Relaxed structures from a DFT study of these cases:
- the reaction Sc(HCOO)* + F* + HCOOH(g) → Sc(HCOO)2* + HF(g) at a top Sc atom (originally bonded to 5 F) on ScF3(100) at its fivefold site
- the reaction Sc(HCOO)2* + F* → Sc vacancy + ScF(HCOO)2(g) at a top Sc atom (originally bonded to 5 F) on ScF3(100) at its fivefold site
- the reaction Sc* + 3 F* → Sc vacancy + ScF3(g) at a top Sc atom (originally bonded to 5 F) on ScF3(100) at its fivefold site
- the reaction Sc* + 3 F* + 2 HCOOH(g) → Sc vacancy + ScF(HCOO)2(g) + 2 HF(g) at a top Sc atom (originally bonded to 5 F) on ScF3(100) at its fivefold site
- the etch reaction ScF3(s) + 2 HCOOH(g) → ScF(HCOO)2(g) + 2 HF(g) of bulk ScF3 (Pm-3m)
- a top Sc atom (originally bonded to 5 F) carrying 1 HCOO (the surface has 1 F fewer) on ScF3(100) at its fivefold site
- a top Sc atom (originally bonded to 5 F) carrying 2 HCOO (the surface has 2 F fewer) on ScF3(100) at its fivefold site

They can include metastable forms and reference structures, such as a clean host or a free molecule. Learned potentials proposed many of the starting structures, and made any amorphous part.

A slab (2 C, 88 F, 2 H, 4 O and 30 Sc atoms), relaxed in r2SCAN+rVV10 with the first 35 atoms held:
126
Lattice="12.7155 0 0 0 12.7155 0 0 0 32.5" pbc="T T F"
F 8.837 1.39 6.002
F 1.21 3.934 6.002
F 6.298 6.477 6
F 11.379 9.02 6.001
F 3.749 11.561 6.002
Sc 8.912 1.263 7.825
Sc 1.282 3.806 7.824
Sc 6.368 6.349 7.822
Sc 11.455 8.892 7.823
Sc 3.825 11.435 7.824
F 10.866 0.598 7.906
F 0.639 1.844 7.917
F 3.237 3.141 7.907
F 5.725 4.387 7.915
F 8.323 5.684 7.906
F 10.812 6.931 7.918
F 0.694 8.227 7.903
F 3.183 9.474 7.919
F 5.78 10.771 7.904
F 8.268 12.017 7.918
F 4.487 0.663 8.087
F 6.963 1.904 8.101
F 9.573 3.205 8.089
F 12.049 4.447 8.099
F 1.943 5.748 8.091
F 4.419 6.989 8.096
F 7.029 8.292 8.088
F 9.506 9.533 8.1
F 12.117 10.835 8.087
F 1.877 12.076 8.102
Sc 0.005 0.001 8.293
Sc 5.091 2.544 8.293
Sc 10.177 5.087 8.293
Sc 2.548 7.63 8.292
Sc 7.634 10.173 8.293
F 8.899 1.161 10.015
F 1.263 3.687 9.964
F 6.433 6.228 9.963
F 11.564 8.758 9.969
F 3.887 11.357 10.029
F 12.695 0.148 10.2
F 5.115 2.644 10.208
F 10.124 5.246 10.211
F 2.431 7.75 10.204
F 7.531 10.384 10.195
F 9.546 9.533 11.836
Sc 1.266 3.805 11.914
Sc 6.359 6.363 11.914
F 6.982 8.28 11.885
Sc 11.449 8.885 11.914
Sc 8.905 1.266 11.996
F 3.167 3.189 12.006
F 9.507 3.201 11.958
F 1.867 5.723 11.986
F 4.434 6.961 11.973
F 12.094 10.801 12.001
Sc 3.832 11.435 12.038
F 1.888 12.077 12.038
F 10.822 0.617 12.066
F 4.467 0.651 12.07
F 12.063 4.427 12.058
F 0.635 1.9 12.24
F 6.989 1.891 12.22
F 5.764 4.461 12.161
F 8.266 5.758 12.219
F 10.825 6.992 12.229
F 3.196 9.509 12.173
Sc 7.653 10.156 12.217
Sc 0.001 12.707 12.215
Sc 5.075 2.556 12.266
Sc 10.162 5.076 12.27
Sc 2.543 7.617 12.263
F 0.623 8.273 12.27
F 5.755 10.796 12.283
F 8.288 12.066 12.284
F 9.17 1.427 14.023
F 1.322 3.881 13.996
F 6.296 6.574 13.995
F 11.251 9.092 13.989
F 3.678 11.524 14.026
F 7.943 9.689 14.126
F 4.809 2.763 14.184
F 10.211 4.945 14.231
F 2.623 7.421 14.205
F 12.597 12.608 14.227
F 8.459 11.978 15.449
F 5.874 10.776 15.594
F 6.919 1.925 15.681
Sc 1.272 3.825 15.911
Sc 6.358 6.418 15.911
Sc 11.428 8.866 15.882
F 4.413 0.683 15.972
Sc 8.735 1.218 15.958
F 0.584 8.293 16.009
F 3.219 9.519 15.985
F 0.679 1.869 16.084
F 8.227 5.766 16.124
F 10.838 6.992 16.084
Sc 7.705 10.197 16.087
Sc 3.986 11.409 16.102
F 5.735 4.557 16.154
F 1.842 5.68 16.221
Sc 0.164 12.624 16.198
Sc 5.058 2.565 16.28
F 9.431 3.093 16.316
F 12.099 4.313 16.281
F 4.514 7.002 16.327
Sc 2.552 7.657 16.329
F 12.085 10.754 16.303
F 1.979 12.008 16.335
F 3.081 3.22 16.41
Sc 10.137 5.018 16.355
F 7.027 8.27 16.392
F 9.617 9.501 16.447
O 10.735 0.653 16.678
O 8.084 0.574 17.839
C 11.117 0.687 17.903
O 7.567 11.117 17.907
F 4.427 11.343 17.895
F 5.405 2.436 18.081
F 2.345 7.718 18.149
O 12.266 0.308 18.205
F 10.149 5.176 18.184
C 7.54 12.288 18.37
H 10.426 1.053 18.67
H 7.012 12.441 19.318

A slab (2 C, 88 F, 2 H, 4 O and 30 Sc atoms), relaxed in r2SCAN+rVV10 with the first 35 atoms held:
126
Lattice="12.7155 0 0 0 12.7155 0 0 0 32.5" pbc="T T F"
F 8.837 1.39 6.002
F 1.21 3.934 6.002
F 6.298 6.477 6
F 11.379 9.02 6.001
F 3.749 11.561 6.002
Sc 8.912 1.263 7.825
Sc 1.282 3.806 7.824
Sc 6.368 6.349 7.822
Sc 11.455 8.892 7.823
Sc 3.825 11.435 7.824
F 10.866 0.598 7.906
F 0.639 1.844 7.917
F 3.237 3.141 7.907
F 5.725 4.387 7.915
F 8.323 5.684 7.906
F 10.812 6.931 7.918
F 0.694 8.227 7.903
F 3.183 9.474 7.919
F 5.78 10.771 7.904
F 8.268 12.017 7.918
F 4.487 0.663 8.087
F 6.963 1.904 8.101
F 9.573 3.205 8.089
F 12.049 4.447 8.099
F 1.943 5.748 8.091
F 4.419 6.989 8.096
F 7.029 8.292 8.088
F 9.506 9.533 8.1
F 12.117 10.835 8.087
F 1.877 12.076 8.102
Sc 0.005 0.001 8.293
Sc 5.091 2.544 8.293
Sc 10.177 5.087 8.293
Sc 2.548 7.63 8.292
Sc 7.634 10.173 8.293
F 8.95 1.189 10.049
F 1.287 3.726 9.975
F 6.408 6.214 9.968
F 11.537 8.814 9.964
F 3.921 11.308 9.973
F 12.624 0.137 10.2
F 5.087 2.688 10.202
F 10.123 5.178 10.211
F 2.471 7.758 10.212
F 7.529 10.313 10.205
Sc 1.276 3.81 11.93
Sc 6.36 6.353 11.917
F 6.941 8.278 11.941
Sc 11.442 8.893 11.915
Sc 3.821 11.441 11.921
F 1.896 12.03 11.875
F 4.42 0.652 11.98
F 3.195 3.237 12.03
F 4.425 6.942 12.007
F 9.516 9.49 11.975
Sc 8.912 1.26 12.065
F 6.962 1.872 12.12
F 9.508 3.206 12.085
F 12.073 4.404 12.094
F 1.853 5.744 12.051
F 10.863 6.981 12.099
F 12.052 10.817 12.051
F 10.854 0.655 12.223
F 0.697 1.893 12.184
Sc 5.083 2.545 12.236
F 5.765 4.444 12.242
F 8.272 5.768 12.183
F 0.645 8.314 12.214
F 3.225 9.531 12.215
F 8.303 12.042 12.208
Sc 0.02 12.707 12.231
Sc 10.174 5.085 12.276
Sc 2.543 7.63 12.273
Sc 7.625 10.161 12.266
F 5.717 10.843 12.26
F 1.375 3.829 14.025
F 6.319 6.533 13.986
F 11.32 8.94 13.986
F 3.633 11.647 13.999
F 8.9 1.326 14.061
F 4.765 2.504 14.187
F 10.261 5.18 14.228
F 2.606 7.538 14.234
F 7.657 9.922 14.209
F 0.339 12.556 14.178
F 10.884 0.663 15.579
F 6.932 1.843 15.622
Sc 1.339 3.804 15.943
Sc 6.371 6.381 15.894
Sc 11.41 8.888 15.899
Sc 3.746 11.478 15.907
F 8.146 12.097 15.907
F 9.695 3.124 16.01
Sc 8.908 1.254 16.133
F 5.696 4.493 16.062
F 0.574 8.247 16.121
F 3.125 9.607 16.12
F 5.598 10.795 16.089
Sc 12.65 0.018 16.182
F 0.706 1.922 16.224
Sc 5.164 2.508 16.198
F 8.209 5.676 16.165
F 12.102 10.749 16.179
F 4.405 0.603 16.345
F 12.212 4.449 16.268
F 1.97 5.656 16.257
F 4.515 6.999 16.288
F 10.808 7.039 16.252
F 7.007 8.202 16.315
F 9.588 9.562 16.302
Sc 7.599 10.209 16.33
F 3.184 3.165 16.427
Sc 10.197 5.039 16.354
Sc 2.543 7.638 16.363
F 1.91 12.088 16.449
O 9.718 0.248 17.899
O 8.102 2.203 17.94
O 11.95 0.096 18.081
O 5.885 2.528 18.088
F 10.106 5.022 18.189
F 2.475 7.731 18.195
F 7.526 10.347 18.16
C 7.078 2.547 18.542
C 10.756 12.701 18.519
H 10.659 12.331 19.55
H 7.186 2.911 19.574

A slab (2 C, 88 F, 2 H, 4 O and 30 Sc atoms), relaxed in r2SCAN+rVV10 with the first 35 atoms held:
126
Lattice="12.7155 0 0 0 12.7155 0 0 0 32.5" pbc="T T F"
F 8.837 1.39 6.002
F 1.21 3.934 6.002
F 6.298 6.477 6
F 11.379 9.02 6.001
F 3.749 11.561 6.002
Sc 8.912 1.263 7.825
Sc 1.282 3.806 7.824
Sc 6.368 6.349 7.822
Sc 11.455 8.892 7.823
Sc 3.825 11.435 7.824
F 10.866 0.598 7.906
F 0.639 1.844 7.917
F 3.237 3.141 7.907
F 5.725 4.387 7.915
F 8.323 5.684 7.906
F 10.812 6.931 7.918
F 0.694 8.227 7.903
F 3.183 9.474 7.919
F 5.78 10.771 7.904
F 8.268 12.017 7.918
F 4.487 0.663 8.087
F 6.963 1.904 8.101
F 9.573 3.205 8.089
F 12.049 4.447 8.099
F 1.943 5.748 8.091
F 4.419 6.989 8.096
F 7.029 8.292 8.088
F 9.506 9.533 8.1
F 12.117 10.835 8.087
F 1.877 12.076 8.102
Sc 0.005 0.001 8.293
Sc 5.091 2.544 8.293
Sc 10.177 5.087 8.293
Sc 2.548 7.63 8.292
Sc 7.634 10.173 8.293
F 8.934 1.139 10
F 1.287 3.694 9.967
F 6.43 6.207 9.963
F 11.528 8.748 9.978
F 3.896 11.336 10.021
F 12.641 0.124 10.206
F 5.057 2.697 10.202
F 10.116 5.286 10.205
F 2.459 7.759 10.206
F 7.563 10.384 10.198
F 7.088 8.239 11.836
F 9.631 3.168 11.894
Sc 1.281 3.803 11.918
F 1.977 5.692 11.946
Sc 6.364 6.361 11.908
Sc 11.452 8.886 11.926
F 9.573 9.608 11.916
F 4.56 0.626 12.019
Sc 8.915 1.254 11.976
F 4.477 7.053 12.015
F 12.175 10.758 12.039
Sc 3.827 11.44 12.034
F 1.925 12.154 11.984
F 7.024 1.976 12.075
F 3.147 3.103 12.112
F 12.095 4.526 12.057
F 10.788 0.526 12.162
F 0.552 1.942 12.207
F 5.674 4.496 12.184
Sc 10.167 5.065 12.214
F 8.244 5.642 12.22
F 0.592 8.163 12.237
F 3.105 9.537 12.211
Sc 7.643 10.15 12.222
Sc 5.093 2.544 12.254
F 10.733 7.002 12.257
Sc 2.544 7.616 12.266
F 5.725 10.701 12.25
F 8.208 12.089 12.308
Sc 0.018 12.703 12.268
F 9.011 1.578 13.992
F 1.278 3.964 13.998
F 6.382 6.603 13.99
F 11.292 9.01 14.012
F 3.735 11.588 14.014
F 7.811 9.631 14.133
F 5.004 2.661 14.193
F 10.178 4.89 14.238
F 2.557 7.37 14.206
F 0.048 12.63 14.22
F 8.358 11.921 15.373
F 5.787 10.749 15.719
Sc 8.852 1.068 15.916
F 7.022 1.868 15.891
Sc 1.325 3.86 15.912
Sc 6.356 6.417 15.897
Sc 11.442 8.98 15.917
F 3.15 9.527 15.873
F 10.792 0.644 15.992
F 4.452 0.684 16.093
F 0.649 2.02 16.149
F 5.835 4.544 16.108
F 0.551 8.27 16.091
Sc 7.617 10.167 16.092
Sc 3.841 11.445 16.125
Sc 10.217 5.168 16.207
F 8.295 5.795 16.155
F 4.51 6.979 16.242
F 1.906 12.092 16.248
Sc 5.137 2.543 16.302
F 3.169 3.278 16.268
F 12.103 4.472 16.267
F 1.842 5.71 16.32
F 10.835 7.048 16.311
Sc 2.545 7.685 16.327
F 12.034 10.792 16.303
Sc 0.024 0.049 16.356
F 9.562 9.47 16.362
F 7.012 8.23 16.468
O 9.472 3.051 16.699
O 8.476 0.444 17.878
C 9.527 3.404 17.932
O 7.723 11.054 17.937
F 4.202 11.24 17.922
F 5.425 2.637 18.121
F 12.503 0.212 18.174
O 9.912 4.558 18.221
F 2.479 7.767 18.156
C 7.995 12.16 18.469
H 9.233 2.689 18.707
H 7.802 12.254 19.545

A slab (2 C, 88 F, 2 H, 4 O and 30 Sc atoms), relaxed in r2SCAN+rVV10 with the first 35 atoms held:
126
Lattice="12.7155 0 0 0 12.7155 0 0 0 32.5" pbc="T T F"
F 8.837 1.39 6.002
F 1.21 3.934 6.002
F 6.298 6.477 6
F 11.379 9.02 6.001
F 3.749 11.561 6.002
Sc 8.912 1.263 7.825
Sc 1.282 3.806 7.824
Sc 6.368 6.349 7.822
Sc 11.455 8.892 7.823
Sc 3.825 11.435 7.824
F 10.866 0.598 7.906
F 0.639 1.844 7.917
F 3.237 3.141 7.907
F 5.725 4.387 7.915
F 8.323 5.684 7.906
F 10.812 6.931 7.918
F 0.694 8.227 7.903
F 3.183 9.474 7.919
F 5.78 10.771 7.904
F 8.268 12.017 7.918
F 4.487 0.663 8.087
F 6.963 1.904 8.101
F 9.573 3.205 8.089
F 12.049 4.447 8.099
F 1.943 5.748 8.091
F 4.419 6.989 8.096
F 7.029 8.292 8.088
F 9.506 9.533 8.1
F 12.117 10.835 8.087
F 1.877 12.076 8.102
Sc 0.005 0.001 8.293
Sc 5.091 2.544 8.293
Sc 10.177 5.087 8.293
Sc 2.548 7.63 8.292
Sc 7.634 10.173 8.293
F 8.928 1.156 10.024
F 1.279 3.671 9.967
F 6.417 6.221 9.972
F 11.549 8.754 9.966
F 3.868 11.333 9.981
F 12.646 0.203 10.195
F 5.102 2.665 10.21
F 10.131 5.244 10.212
F 2.452 7.78 10.203
F 7.579 10.339 10.205
Sc 1.275 3.806 11.915
F 1.922 5.712 11.942
Sc 6.358 6.357 11.924
F 7.019 8.257 11.933
Sc 11.437 8.893 11.913
F 9.554 9.581 11.863
F 1.909 12.12 11.905
F 4.518 0.625 12.01
Sc 8.919 1.259 12.005
F 9.572 3.182 11.962
F 4.446 7.007 11.996
F 12.145 10.793 11.961
Sc 3.83 11.434 11.957
F 10.822 0.562 12.142
F 3.162 3.138 12.062
F 12.087 4.467 12.064
F 5.715 10.738 12.126
F 7.015 1.934 12.19
F 5.705 4.468 12.209
F 8.25 5.696 12.206
F 10.782 7.009 12.231
F 0.608 8.231 12.237
F 3.151 9.535 12.212
Sc 0.021 12.703 12.2
F 0.612 1.915 12.276
Sc 5.087 2.54 12.269
Sc 10.168 5.077 12.272
Sc 2.535 7.621 12.253
Sc 7.645 10.155 12.271
F 8.236 12.084 12.297
F 9.159 1.458 14.031
F 1.347 3.966 13.991
F 6.311 6.546 14.003
F 11.305 9.125 13.984
F 3.571 11.63 13.97
F 4.878 2.57 14.212
F 10.211 4.977 14.239
F 2.573 7.42 14.2
F 8.011 9.694 14.159
F 0.087 12.502 14.207
F 5.946 10.949 14.81
F 8.338 12.058 15.472
Sc 4.235 11.326 15.834
F 6.996 1.946 15.864
Sc 1.304 3.83 15.898
Sc 6.35 6.427 15.918
Sc 11.357 8.933 15.89
F 3.351 9.512 15.895
Sc 8.833 1.234 15.987
F 0.831 1.834 15.962
F 0.557 8.331 16.032
F 5.753 4.536 16.122
F 10.838 7.032 16.108
Sc 7.474 10.315 16.094
F 4.576 0.56 16.177
F 8.228 5.801 16.199
Sc 0.392 12.564 16.171
Sc 5.107 2.553 16.324
F 9.481 3.13 16.327
F 3.13 3.212 16.348
F 12.123 4.282 16.257
F 1.845 5.692 16.296
F 4.474 6.953 16.302
Sc 2.523 7.68 16.306
F 6.925 8.32 16.314
F 9.534 9.554 16.323
F 12.153 10.78 16.337
Sc 10.16 5.057 16.363
F 2.218 11.931 16.397
O 10.923 0.721 16.557
F 5.626 10.7 17.133
C 11.342 0.89 17.753
O 8.452 0.558 17.92
O 8.04 11.068 17.981
O 12.463 0.448 18.097
F 5.309 2.534 18.149
F 2.418 7.913 18.123
F 10.248 5.153 18.195
H 10.721 1.433 18.473
C 8.229 12.181 18.514
H 8.214 12.217 19.613

A slab (2 C, 88 F, 2 H, 4 O and 30 Sc atoms), relaxed in r2SCAN+rVV10 with the first 35 atoms held:
126
Lattice="12.7155 0 0 0 12.7155 0 0 0 32.5" pbc="T T F"
F 8.837 1.39 6.002
F 1.21 3.934 6.002
F 6.298 6.477 6
F 11.379 9.02 6.001
F 3.749 11.561 6.002
Sc 8.912 1.263 7.825
Sc 1.282 3.806 7.824
Sc 6.368 6.349 7.822
Sc 11.455 8.892 7.823
Sc 3.825 11.435 7.824
F 10.866 0.598 7.906
F 0.639 1.844 7.917
F 3.237 3.141 7.907
F 5.725 4.387 7.915
F 8.323 5.684 7.906
F 10.812 6.931 7.918
F 0.694 8.227 7.903
F 3.183 9.474 7.919
F 5.78 10.771 7.904
F 8.268 12.017 7.918
F 4.487 0.663 8.087
F 6.963 1.904 8.101
F 9.573 3.205 8.089
F 12.049 4.447 8.099
F 1.943 5.748 8.091
F 4.419 6.989 8.096
F 7.029 8.292 8.088
F 9.506 9.533 8.1
F 12.117 10.835 8.087
F 1.877 12.076 8.102
Sc 0.005 0.001 8.293
Sc 5.091 2.544 8.293
Sc 10.177 5.087 8.293
Sc 2.548 7.63 8.292
Sc 7.634 10.173 8.293
F 8.87 1.205 10.007
F 1.247 3.703 9.971
F 6.403 6.239 9.974
F 11.495 8.826 9.975
F 3.819 11.363 9.987
F 0.02 0.103 10.215
F 5.134 2.642 10.209
F 10.132 5.183 10.212
F 2.488 7.757 10.207
F 7.694 10.266 10.201
Sc 1.267 3.811 11.922
Sc 6.353 6.36 11.926
Sc 11.434 8.904 11.928
F 5.755 10.837 11.917
F 10.838 0.693 11.972
Sc 8.904 1.268 11.988
F 3.191 3.253 11.961
F 1.829 5.745 11.99
F 4.419 6.94 12.043
F 6.945 8.277 11.991
Sc 3.824 11.437 11.963
F 4.382 0.676 12.052
F 9.462 3.22 12.064
F 12.055 4.385 12.117
F 10.859 6.984 12.126
F 9.513 9.494 12.094
F 12.042 10.828 12.073
F 1.882 12.033 12.08
F 6.958 1.864 12.228
Sc 5.066 2.554 12.243
F 5.779 4.441 12.195
F 8.271 5.783 12.179
F 0.634 8.317 12.173
F 3.203 9.523 12.219
F 8.298 12.066 12.225
Sc 12.704 0.008 12.277
F 0.702 1.895 12.254
Sc 10.164 5.093 12.273
Sc 2.527 7.628 12.266
Sc 7.61 10.175 12.261
F 9.132 1.288 14.014
F 1.416 3.893 14.012
F 6.321 6.466 14.011
F 11.385 8.944 14.006
F 4.242 11.41 13.962
F 12.325 0.048 14.245
F 4.67 2.714 14.186
F 10.227 5.154 14.235
F 2.508 7.462 14.218
F 7.475 10.023 14.217
F 1.979 12.125 14.801
F 6.861 2.016 15.447
Sc 3.642 11.503 15.849
Sc 1.296 3.812 15.922
Sc 6.325 6.413 15.925
Sc 11.368 8.936 15.915
F 8.073 12.153 15.899
Sc 8.711 1.338 15.959
F 3.035 9.595 15.964
F 4.329 0.689 16.133
F 0.824 1.855 16.073
F 9.42 3.219 16.067
Sc 0.472 12.548 16.099
Sc 5.07 2.564 16.172
F 12.126 4.342 16.216
F 5.686 4.526 16.245
F 8.188 5.771 16.217
F 4.451 6.997 16.219
F 0.503 8.23 16.177
F 9.532 9.633 16.188
F 12.215 10.752 16.195
F 1.856 5.669 16.29
F 10.752 7.077 16.255
Sc 2.483 7.659 16.34
Sc 7.489 10.256 16.342
F 5.508 10.849 16.335
Sc 10.15 5.087 16.354
F 6.925 8.25 16.351
F 3.148 3.246 16.495
O 10.603 0.679 16.653
F 2.121 11.977 17.173
C 11.102 0.58 17.818
O 8 1.507 17.934
O 12.287 0.229 17.999
O 5.88 2.229 18.029
F 10.166 4.987 18.19
F 2.523 7.766 18.172
F 7.688 10.446 18.161
C 6.957 1.823 18.548
H 10.471 0.809 18.686
H 6.972 1.744 19.643

A slab (2 C, 88 F, 2 H, 4 O and 30 Sc atoms), relaxed in r2SCAN+rVV10 with the first 35 atoms held:
126
Lattice="12.7155 0 0 0 12.7155 0 0 0 32.5" pbc="T T F"
F 8.837 1.39 6.002
F 1.21 3.934 6.002
F 6.298 6.477 6
F 11.379 9.02 6.001
F 3.749 11.561 6.002
Sc 8.912 1.263 7.825
Sc 1.282 3.806 7.824
Sc 6.368 6.349 7.822
Sc 11.455 8.892 7.823
Sc 3.825 11.435 7.824
F 10.866 0.598 7.906
F 0.639 1.844 7.917
F 3.237 3.141 7.907
F 5.725 4.387 7.915
F 8.323 5.684 7.906
F 10.812 6.931 7.918
F 0.694 8.227 7.903
F 3.183 9.474 7.919
F 5.78 10.771 7.904
F 8.268 12.017 7.918
F 4.487 0.663 8.087
F 6.963 1.904 8.101
F 9.573 3.205 8.089
F 12.049 4.447 8.099
F 1.943 5.748 8.091
F 4.419 6.989 8.096
F 7.029 8.292 8.088
F 9.506 9.533 8.1
F 12.117 10.835 8.087
F 1.877 12.076 8.102
Sc 0.005 0.001 8.293
Sc 5.091 2.544 8.293
Sc 10.177 5.087 8.293
Sc 2.548 7.63 8.292
Sc 7.634 10.173 8.293
F 8.984 1.222 10.024
F 1.316 3.701 9.974
F 6.43 6.23 9.974
F 11.565 8.851 9.963
F 3.904 11.321 9.984
F 12.608 0.119 10.206
F 5.053 2.694 10.208
F 10.063 5.095 10.212
F 2.458 7.778 10.203
F 7.523 10.286 10.2
Sc 1.29 3.815 11.927
Sc 6.359 6.355 11.923
Sc 11.443 8.909 11.914
F 9.552 9.605 11.912
F 1.922 12.133 11.877
F 4.546 0.624 11.986
Sc 8.925 1.259 12.005
F 12.094 4.493 12.05
F 1.953 5.716 11.959
F 4.463 7.042 12
F 10.758 7.017 11.955
F 7.064 8.243 11.979
Sc 3.825 11.445 11.958
F 7.037 1.989 12.068
F 12.134 10.795 12.111
F 8.212 12.081 12.121
F 10.826 0.596 12.216
F 0.61 1.939 12.195
F 3.172 3.136 12.16
F 9.606 3.177 12.238
F 5.682 4.483 12.222
Sc 10.183 5.109 12.245
F 8.246 5.666 12.222
F 0.604 8.222 12.228
F 3.134 9.551 12.215
Sc 7.634 10.166 12.246
F 5.699 10.708 12.211
Sc 0.037 0.001 12.264
Sc 5.106 2.537 12.269
Sc 2.537 7.633 12.255
F 8.848 1.105 14.045
F 1.276 3.967 14.009
F 6.318 6.559 14
F 11.22 8.868 13.99
F 3.611 11.657 13.972
F 5.072 2.484 14.224
F 10.372 5.505 14.193
F 2.561 7.422 14.2
F 7.888 9.909 14.2
F 0.235 12.635 14.214
F 5.994 11.33 14.981
F 9.631 3.359 15.462
F 3.3 9.557 15.843
Sc 1.338 3.874 15.924
Sc 6.32 6.423 15.906
Sc 11.307 8.976 15.908
Sc 4.089 11.427 15.884
F 10.951 0.735 15.993
Sc 9.085 1.482 15.978
F 0.504 8.319 16.036
F 7.144 2.036 16.087
F 5.793 4.544 16.092
Sc 7.293 10.292 16.148
F 0.76 1.993 16.201
F 3.205 3.267 16.203
Sc 10.195 5.155 16.182
F 8.252 5.854 16.188
F 9.449 9.588 16.237
F 12.04 10.791 16.198
F 4.57 0.611 16.329
Sc 5.182 2.556 16.348
F 12.139 4.501 16.258
F 1.882 5.732 16.345
F 4.464 6.983 16.273
Sc 2.491 7.735 16.3
F 6.886 8.318 16.307
F 2.143 12.031 16.318
Sc 0.181 12.705 16.332
F 10.785 7.094 16.485
O 8.37 12.268 16.68
F 5.479 10.581 17.145
C 8.471 11.821 17.891
O 9.341 2.166 17.953
O 9.885 4.338 18.042
F 2.434 7.964 18.119
F 12.651 0.046 18.155
F 5.294 2.71 18.179
O 7.999 10.715 18.177
C 9.597 3.226 18.566
H 8.978 12.444 18.637
H 9.574 3.194 19.663

A molecule (2 C, 1 F, 2 H, 4 O and 1 Sc atoms), relaxed in r2SCAN+rVV10:
10
pbc="F F F"
Sc 0.153 0.283 0.611
F 0.555 1.029 2.226
O 1.298 1.088 -0.994
C 0.276 1.746 -1.349
O -0.816 1.638 -0.716
H 0.337 2.418 -2.215
O -1.363 -1.208 0.735
C -0.46 -2.088 0.61
O 0.753 -1.755 0.461
H -0.733 -3.151 0.631
